Relaxed structures from a DFT study of a Si dangling bond (backed by three Si) near the interface of HfO2/nitrided SiO2 on Si(001)

They can include metastable forms and reference structures, such as a clean host or a free molecule. Learned potentials proposed many of the starting structures, and made any amorphous part.

A periodic cell (H7Hf66N16O244Si248, charge -1), relaxed in HSE06:
581
Lattice="10.8885 10.8885 0 -10.8885 10.8885 0 0.129 1.8907 38.3862" pbc="T T T"
O 0.23 6.106 0.018
O 0.229 17.003 0.03
O 2.232 8.23 0.064
O 2.21 19.138 0.06
Si 4.617 10.459 0.157
Si 1.675 2.227 0.28
Si -1.729 9.757 0.342
Si 9.137 9.763 0.342
Si 6.434 12.04 0.274
Si -4.358 12.134 0.312
Si 1.696 13.081 0.289
Si -0.929 4.982 0.376
Si -3.86 7.465 0.352
Si 6.993 7.488 0.362
Si -0.93 15.876 0.389
Si 3.853 4.433 0.526
Si -6.173 10.55 0.452
Si 3.862 15.295 0.528
Si 1.217 7.156 0.823
Si 1.21 18.052 0.839
Si -8.072 11.449 1.546
Si 2.889 11.408 1.499
Si -5.338 14.027 1.525
Si 5.549 13.978 1.502
Si 5.442 8.765 1.614
Si 0.057 3.262 1.659
Si -2.653 5.949 1.668
Si -5.396 8.684 1.675
Si 0.076 14.151 1.652
Si -2.657 16.86 1.664
Si -0.112 8.751 1.787
Si -2.75 11.305 1.784
Si 8.092 11.307 1.76
Si -0.134 19.64 1.788
Si 2.74 5.87 1.995
Si 2.737 16.746 1.983
Si -4.043 4.517 2.921
Si 1.437 10.123 2.925
Si -4.021 15.431 2.94
Si -1.343 1.854 2.958
Si -9.481 10.102 2.952
Si -6.759 12.773 3.003
Si -1.316 12.763 2.977
Si 4.115 12.757 2.982
Si -6.744 7.342 3.089
Si -1.416 7.334 3.133
Si 4.168 7.374 3.058
Si 6.794 9.938 3.133
Si -1.423 18.225 3.146
Si 1.337 4.502 3.219
Si -4.073 9.952 3.158
Si 1.339 15.389 3.226
Si -2.693 3.214 4.348
Si 0.075 11.424 4.348
Si 0.055 0.542 4.354
Si -5.352 5.927 4.36
Si 5.529 5.947 4.351
Si -8.157 8.717 4.372
Si 2.735 8.719 4.355
Si -5.454 11.384 4.403
Si 5.429 11.381 4.38
Si -2.685 14.107 4.358
Si 2.785 3.178 4.466
Si -0.021 5.955 4.459
Si -2.721 8.65 4.528
Si 8.156 8.663 4.522
Si 2.796 14.064 4.46
Si -0.021 16.845 4.459
Si 4.148 4.604 5.731
Si 1.395 7.337 5.733
Si -1.296 10.057 5.735
Si 9.585 10.053 5.74
Si 6.82 12.741 5.709
Si -4.059 12.75 5.721
Si 4.143 15.489 5.74
Si 1.39 18.221 5.744
Si 1.395 1.839 5.798
Si -1.374 4.569 5.779
Si -4.065 7.268 5.827
Si 6.826 7.274 5.825
Si -6.807 10.043 5.779
Si 4.082 10.045 5.767
Si 1.402 12.733 5.795
Si -1.368 15.463 5.787
Si 0.024 3.227 7.128
Si 2.769 5.963 7.077
Si -5.439 8.67 7.134
Si 0.028 8.677 7.102
Si 5.445 8.671 7.128
Si -2.689 11.398 7.081
Si 8.194 11.401 7.078
Si -5.406 14.114 7.096
Si 0.029 14.113 7.13
Si 5.484 14.108 7.094
Si 2.773 16.853 7.084
Si 0.026 19.569 7.107
Si -2.694 5.926 7.174
Si -8.15 11.377 7.17
Si 2.74 11.375 7.163
Si -2.696 16.819 7.174
Si -1.362 1.856 8.464
Si -4.08 4.571 8.485
Si 1.411 4.61 8.454
Si -6.785 7.3 8.484
Si -1.295 7.302 8.493
Si 4.104 7.298 8.478
Si -9.525 10.008 8.491
Si -4.042 10.045 8.464
Si 1.363 10.009 8.485
Si 6.844 10.045 8.461
Si -1.358 12.746 8.466
Si -6.774 12.775 8.482
Si 4.114 12.772 8.48
Si -4.078 15.463 8.487
Si 1.412 15.498 8.457
Si -1.296 18.192 8.495
Si -2.7 3.241 9.821
Si 2.756 3.265 9.843
Si 5.453 5.927 9.847
Si 2.706 8.622 9.813
Si -2.69 8.657 9.819
Si 8.196 8.659 9.818
Si -5.402 11.42 9.837
Si 0 11.382 9.818
Si 5.486 11.419 9.836
Si 10.887 11.384 9.818
Si -2.701 14.129 9.821
Si 2.758 14.151 9.843
Si 5.455 16.814 9.848
Si 2.708 19.513 9.819
Si 0.094 5.955 9.87
Si 0.095 16.844 9.87
Si 1.344 1.901 11.137
Si -6.822 10.007 11.088
Si 4.065 10.005 11.084
Si 1.344 12.788 11.136
Si -1.303 4.571 11.161
Si -4.033 7.266 11.169
Si -1.315 9.988 11.186
Si -4.079 12.845 11.211
Si 6.809 12.845 11.209
Si -1.303 15.46 11.161
Si -4.034 18.155 11.168
Si -1.316 20.877 11.186
Si 4.081 4.629 11.266
Si 1.472 7.268 11.301
Si 4.081 15.516 11.266
Si 1.472 18.156 11.302
Si -5.517 8.587 12.413
Si 5.37 8.587 12.412
Si -8.181 11.392 12.401
Si -2.68 11.434 12.429
Si 2.707 11.39 12.399
Si 8.208 11.434 12.429
Si -2.619 5.925 12.537
Si -2.62 16.813 12.536
Si 0.03 3.246 12.571
Si 0.068 8.63 12.582
Si 0.03 14.133 12.57
Si -5.44 14.216 12.645
Si 5.449 14.215 12.644
Si 0.067 19.519 12.581
Si 2.831 5.95 12.798
Si 2.832 16.837 12.798
Si -4.178 10.082 13.536
Si 6.709 10.082 13.534
Si 1.431 10.043 13.844
Si -6.909 12.766 13.791
Si 3.98 12.764 13.789
Si 1.43 20.932 13.843
Si -1.345 12.7 13.866
Si 9.543 12.7 13.867
Si -1.247 7.254 13.965
Si -4.015 15.592 14.018
Si 6.873 15.592 14.019
Si -1.247 18.142 13.964
Si 1.359 4.564 14.076
Si 1.359 15.452 14.075
Si 4.309 7.323 14.16
Si 4.309 18.211 14.159
Si -3.056 8.488 14.696
Si -3.056 19.377 14.695
Si -5.701 11.164 14.927
Si 5.188 11.164 14.927
Si -2.523 3.343 15.183
Si -7.866 8.996 15.206
Si 3.024 8.997 15.208
Si -10.682 11.518 15.187
Si 0.207 11.518 15.188
Si -2.524 14.232 15.182
Si -4.408 6.711 15.315
Si -8.474 13.722 15.272
Si 2.414 13.721 15.271
Si -4.408 17.6 15.315
Si -0.296 5.59 15.474
Si -0.297 16.478 15.473
O -1.387 4.409 15.597
O -6.747 10.118 15.61
O 4.143 10.119 15.612
O -1.387 15.296 15.597
O -9.611 12.621 15.766
O 1.278 12.621 15.766
H -2.882 9.127 16.007
H 8.007 9.128 16.006
O -4.948 11.897 16.135
O 5.943 11.902 16.13
O -0.53 10.718 16.411
O -0.53 21.606 16.411
H -7.79 14.218 16.487
H 3.1 14.216 16.485
O 2.279 8.573 16.599
O -3.069 13.627 16.597
O 7.823 13.628 16.599
O 2.278 19.46 16.597
O -3.652 6.741 16.866
O -3.653 17.63 16.866
O -0.083 5.868 17.083
O -0.083 16.757 17.082
Si -3.901 12.394 17.218
Si 6.988 12.395 17.216
O 7.98 11.17 17.549
O -2.907 11.171 17.552
Si -1.496 10.389 17.653
Si 9.391 10.389 17.652
O 2.287 6.281 17.82
O -6.435 7.816 17.82
O 4.454 7.817 17.821
O -1.666 8.756 17.797
O 2.287 17.169 17.819
O -1.667 19.644 17.797
Si 2.825 7.794 17.918
Si 2.824 18.683 17.917
Si -2.937 7.736 17.985
Si -2.937 18.625 17.985
Si 0.874 5.694 18.382
O -4.82 12.904 18.442
O 6.067 12.904 18.44
Si 0.874 16.582 18.381
O -4.089 8.761 18.459
O 6.799 8.762 18.46
O 1.413 4.171 18.771
O 1.412 15.059 18.77
O -6.675 14.836 18.853
O 4.213 14.835 18.853
O -0.813 11.026 18.984
O 10.075 11.026 18.983
Si -5.476 8.227 19.058
Si 5.413 8.227 19.059
O -2.616 6.734 19.268
Si -5.25 14.187 19.297
Si 5.637 14.186 19.297
O -2.615 17.623 19.268
N 2.392 8.348 19.434
N 2.391 19.238 19.432
Si 2.797 4.228 19.638
Si 2.796 15.117 19.638
N -4.002 15.228 19.592
N 6.885 15.228 19.593
O 0.263 6.4 19.721
O 0.263 17.289 19.719
O -8.163 11.085 19.842
O 2.726 11.084 19.844
O -5.167 6.89 19.932
O 5.721 6.889 19.932
O -6.07 9.419 19.956
O 4.819 9.418 19.958
Si -3.865 5.935 20.055
Si -3.864 16.823 20.055
Si -7.67 9.585 20.213
Si 3.219 9.584 20.215
Si -1.307 11.757 20.324
Si 9.58 11.758 20.323
O -2.495 12.8 20.317
O 8.393 12.801 20.315
O 2.793 5.536 20.552
O 2.792 16.424 20.552
O -8.05 13.799 20.672
O 2.837 13.799 20.672
O 0.078 1.687 20.904
O 0.079 12.576 20.905
O -5.419 13.581 20.909
O 5.469 13.579 20.907
O -1.103 4.228 21.102
O -1.103 15.116 21.103
Hf 1.808 7.283 21.178
Hf 1.807 18.173 21.177
O -1.478 10.593 21.418
O 9.406 10.593 21.416
Hf -3.146 14.434 21.44
Hf 7.743 14.434 21.439
Hf -1.137 6.339 21.496
Hf -1.138 17.228 21.496
O -0.114 8.26 21.594
Hf -8.955 11.52 21.58
Hf 1.933 11.517 21.582
O -0.115 19.15 21.592
N -3.296 5.714 21.658
Si -6.817 13.661 21.729
Si 4.071 13.66 21.729
N -3.296 16.602 21.658
N -8.205 9.44 21.847
N 2.683 9.439 21.849
Si -0.287 3.031 21.872
Si -0.286 13.92 21.873
O -2.548 8.219 21.969
O -2.548 19.107 21.968
Si -1.297 9.205 22.18
Si -1.299 20.094 22.178
O 0.651 5.891 22.297
O 0.651 16.781 22.295
O -7.295 12.298 22.484
O 3.591 12.298 22.485
O 1.067 3.332 22.629
O 1.067 14.222 22.63
O -1.555 13.396 22.736
O 9.332 13.395 22.735
O 2.984 6.755 22.85
O -6.81 14.869 22.803
O 4.079 14.869 22.801
O 2.985 17.645 22.847
O -5.406 8.164 23.045
O 5.481 8.163 23.047
Hf -3.766 7.149 23.249
Hf -3.766 18.038 23.25
Hf 2.151 4.955 23.409
O -3.875 14.303 23.39
O 7.013 14.302 23.389
Hf 2.153 15.845 23.406
O -9.517 11.308 23.505
O 1.371 11.307 23.506
O -1.664 6.338 23.65
O -1.664 17.227 23.649
Hf -7.242 8.534 23.664
Hf 3.645 8.533 23.667
O -1.181 9.597 23.752
O -1.181 20.487 23.75
O 1.459 8.373 24.312
O 1.46 19.263 24.309
Hf -2.521 13.195 24.543
Hf 8.367 13.194 24.541
Hf -5.537 15.018 24.548
Hf 5.351 15.017 24.547
Hf -7.812 12.162 24.588
Hf 3.075 12.162 24.589
O -5.943 13.006 24.627
O 4.944 13.005 24.627
O -4.504 5.887 24.759
O -3.774 11.574 24.758
O 7.114 11.573 24.756
O -4.503 16.776 24.76
Hf 0.573 9.996 24.95
Hf 0.573 20.885 24.947
O 1.085 5.656 24.975
O -7.294 10.278 25.031
O 3.593 10.277 25.033
O 1.086 16.545 24.972
O 3.609 4.915 25.136
O -3.384 8.3 25.057
O -1.068 11.836 25.084
O 9.82 11.836 25.082
O -8.837 13.902 25.056
O 2.051 13.901 25.059
O 3.609 15.803 25.134
O -3.384 19.188 25.057
O -0.976 3.661 25.186
O -0.975 14.549 25.189
Hf -0.946 5.65 25.337
Hf -0.945 16.539 25.336
Hf -2.57 10.101 25.352
Hf 8.318 10.101 25.352
O 3.744 7.645 25.494
O 3.745 18.534 25.491
Hf 0.336 2.294 25.968
Hf 1.95 7.235 26.007
O -9.386 11.503 26.008
O 1.502 11.503 26.01
Hf 0.336 13.182 25.973
Hf 1.951 18.123 26.004
O -0.934 9.472 26.288
O -0.934 20.359 26.285
O -3.173 13.476 26.434
O 7.714 13.476 26.431
Hf -3.977 6.868 26.541
Hf -5.106 12.311 26.476
Hf 5.782 12.31 26.475
Hf -3.976 17.756 26.542
O -2.395 5.758 26.624
O -5.555 14.491 26.614
O 5.333 14.49 26.613
O -2.393 16.647 26.623
O -7.226 12.504 26.696
O 3.662 12.504 26.697
O 1.44 9.074 26.754
Hf -7.665 14.676 26.844
Hf 3.224 14.676 26.843
O 1.443 19.962 26.751
O -0.013 6.695 27.043
O -0.011 17.583 27.039
Hf -7.82 10.401 27.199
Hf 3.067 10.401 27.202
O -5.307 8.192 27.343
O 5.583 8.192 27.344
O -3.188 10.898 27.276
O 7.7 10.898 27.274
O 1.403 3.244 27.592
O 2.617 5.933 27.63
O -5.787 10.641 27.553
O 5.101 10.64 27.555
O -0.651 12.702 27.634
O 10.237 12.703 27.629
O 1.402 14.135 27.595
O 2.619 16.823 27.628
O -5.033 16.66 27.934
O 5.854 16.66 27.933
O -2.791 8.224 27.998
Hf -0.798 8.488 27.997
O -2.791 19.113 27.997
Hf -0.799 19.375 27.993
Hf -2.591 12.718 28.265
Hf 8.297 12.72 28.261
O -4.667 12.851 28.419
O 6.223 12.85 28.418
Hf -4.319 9.559 28.539
Hf 6.569 9.558 28.541
Hf 4.4 7.174 28.639
O 3.089 8.791 28.638
Hf 4.399 18.062 28.639
O 3.09 19.681 28.638
O -8.963 11.228 28.67
O 1.923 11.228 28.673
O -7.001 14.713 28.841
O 3.888 14.712 28.839
Hf -4.949 14.807 28.814
Hf 5.94 14.807 28.812
Hf 0.897 5.728 28.864
Hf 0.898 16.615 28.861
Hf -10.158 12.866 29.201
Hf 0.731 12.867 29.207
O -0.572 10.015 29.272
O -2.962 14.486 29.343
O 7.928 14.487 29.341
O 0.555 18.554 29.347
O -0.569 20.905 29.263
O 0.555 7.666 29.351
O -0.177 4.072 29.537
O -0.178 14.962 29.539
O -5.266 8.31 29.84
O 5.621 8.309 29.842
Hf 1.531 9.596 29.943
Hf 1.529 20.484 29.937
O -1.36 12.586 29.971
O 9.529 12.586 29.965
O 2.07 5.674 30.348
O 4.645 6.053 30.346
O -3.525 10.49 30.275
O 7.37 10.486 30.275
O 2.073 16.565 30.343
O 4.648 16.942 30.346
O -8.893 13.761 30.612
O 1.994 13.763 30.617
Hf -7.464 15.264 30.803
Hf 3.425 15.264 30.801
Hf -1.578 3.672 30.929
O 0.838 11.613 30.944
O -5.377 14.46 30.89
O 5.513 14.461 30.885
Hf -1.579 14.561 30.929
O 0.839 22.5 30.939
O -2.055 5.574 31.16
O -7.881 9.804 31.175
O 3.016 9.813 31.168
Hf -1.159 10.923 31.211
O -2.062 16.461 31.156
Hf -1.163 21.813 31.203
O 0.169 20.159 31.639
Hf -5.391 7.469 31.738
Hf 5.487 7.471 31.743
O 0.177 9.272 31.652
Si -4.186 10.67 31.852
Si 6.705 10.669 31.852
N -5.341 11.952 32.068
N 5.553 11.953 32.06
Si -4.858 13.551 32.158
Si 6.034 13.552 32.153
O -3.181 13.66 32.312
O 7.712 13.661 32.305
O 0.162 4.127 32.362
N -5.167 9.388 32.377
N 5.721 9.389 32.378
Hf -9.705 13.164 32.403
Hf 1.183 13.167 32.412
O 0.156 15.015 32.364
Si -2.397 6.386 32.519
O -1.756 7.893 32.548
Si -2.406 17.274 32.514
O -1.766 18.781 32.538
O -3.972 6.494 32.641
O 0.556 6.681 32.641
N -0.794 12.655 32.567
N 10.095 12.659 32.556
O -3.98 17.379 32.637
O 0.546 17.569 32.63
Si -0.162 8.139 32.747
Hf -6.887 10.466 32.654
Hf 4.003 10.475 32.654
N -2.717 10.985 32.654
N 8.176 10.986 32.652
Si -0.173 19.026 32.731
O -7.811 14.745 32.814
O 3.086 14.766 32.811
O 4.019 6.954 32.914
O 4.021 17.866 32.907
Si -2.31 12.492 33.29
Si 8.582 12.493 33.288
Si 0.003 5.357 33.403
Si -0.004 16.248 33.401
O -8.3 12.046 33.489
O 2.601 12.061 33.487
O -5.33 14.331 33.498
O 5.564 14.331 33.492
O -1.592 5.578 33.69
O -1.6 16.469 33.687
O 2.938 9.491 33.998
O 2.941 20.385 34.02
Si -6.761 14.763 34.082
Si 4.138 14.776 34.078
O 0.338 8.68 34.176
O 0.334 19.569 34.157
Si 3.976 6.802 34.514
Si 3.979 17.703 34.505
O 0.714 5.036 34.821
Si 1.836 8.65 34.802
O 0.706 15.937 34.821
Si 1.827 19.525 34.787
O -2.605 12.776 34.873
O 8.295 12.778 34.866
O -9.85 13.398 34.863
O 1.045 13.415 34.85
O -6.659 16.141 34.872
O 4.259 16.159 34.859
O 2.487 7.184 35.02
Si -8.398 12.628 35.02
Si 2.5 12.646 35.02
O 2.481 18.062 35.003
O -5.753 7.702 35.24
O 5.153 7.67 35.238
O -7.22 13.69 35.206
O 3.667 13.717 35.205
Si 0.434 3.769 35.791
Si 0.441 14.667 35.79
O -1.149 3.685 35.998
O -1.147 14.576 35.991
O 1.624 9.29 36.249
O 2.515 11.666 36.247
O 1.597 20.146 36.243
O -8.361 11.65 36.255
Si -2.214 13.403 36.338
Si 8.664 13.4 36.342
O 4.247 9.672 36.633
Si -5.755 8.329 36.729
Si 5.146 8.329 36.716
O -6.655 9.679 36.682
Si -8.167 10.185 36.902
Si 2.761 10.218 36.91
O 1.219 3.704 37.181
O -3.502 13.979 37.163
O 7.382 13.97 37.157
O 1.212 14.595 37.181
O -4.313 8.732 37.328
O 6.582 8.72 37.329
O -1.35 12.379 37.269
O 9.54 12.373 37.266
H -6.287 12.087 37.425
H -1.312 6.356 37.467
H -1.311 17.252 37.477
O 4.472 7.228 37.668
O 4.477 18.106 37.672
O 2.911 5.255 38.3
O -2.635 10.469 38.284
O 8.254 10.46 38.285
O 2.902 16.141 38.298
